Relaxed crystal structures

LaTiN2 (R-3m), relaxed in r2SCAN:
{"group": "R-3m", "cell": {"a": 3.226, "c": 17.257}, "sites": [["La", "3a", 0, 0, 0], ["Ti", "3b", 0, 0, 0.5], ["N", "6c", 0, 0, 0.231]]}
